Relaxed crystal structures

Ta40Ge24C (Imm2), no spin, relaxed in r2SCAN:
{"group": "Imm2", "cell": {"a": 10.37, "b": 14.375, "c": 14.297}, "sites": [["C", "2a", 0, 0, 0.1059], ["Ta", "4d", 0, 0.1116, 0.1836], ["Ta", "4d", 0, 0.1013, 0.8243], ["Ta", "4d", 0, 0.3262, 0.1021], ["Ta", "4d", 0, 0.3264, 0.8977], ["Ta", "4d", 0, 0.401, 0.3258], ["Ta", "4d", 0, 0.3978, 0.6762], ["Ta", "4d", 0, 0.1778, 0.3992], ["Ta", "4d", 0, 0.1757, 0.601], ["Ta", "8e", 0.2448, 0.1012, 0.3223], ["Ta", "8e", 0.2472, 0.1002, 0.6742], ["Ta", "8e", 0.2503, 0.1775, 0.1021], ["Ta", "8e", 0.2489, 0.1745, 0.9002], ["Ta", "4c", 0.1272, 0, 0.9944], ["Ta", "4c", 0.3758, 0, -0.0014], ["Ta", "4c", 0.1252, 0, 0.5008], ["Ta", "4c", 0.375, 0, 0.4996], ["Ge", "4d", 0, 0.1721, -0.0019], ["Ge", "4d", 0, 0.3337, 0.5009], ["Ge", "2a", 0, 0, 0.3359], ["Ge", "2a", 0, 0, 0.6671], ["Ge", "2b", 0, 0.5, 0.1666], ["Ge", "2b", 0, 0.5, 0.8326], ["Ge", "8e", 0.25, 0.1662, 0.4988], ["Ge", "4c", 0.2712, 0, 0.1667], ["Ge", "4c", 0.2542, 0, 0.8308], ["Ge", "8e", 0.1271, 0.2558, 0.2514], ["Ge", "8e", 0.1248, 0.2492, 0.751]]}

Ta5Ge3 (I4/mcm), relaxed in PBEsol:
{"group": "I4/mcm", "cell": {"a": 10.061, "c": 5.131}, "sites": [["Ta", "4b", 0, 0.5, 0.25], ["Ta", "16k", 0.0747, 0.2233, 0], ["Ge", "4a", 0, 0, 0.25], ["Ge", "8h", 0.1668, 0.6668, 0]]}
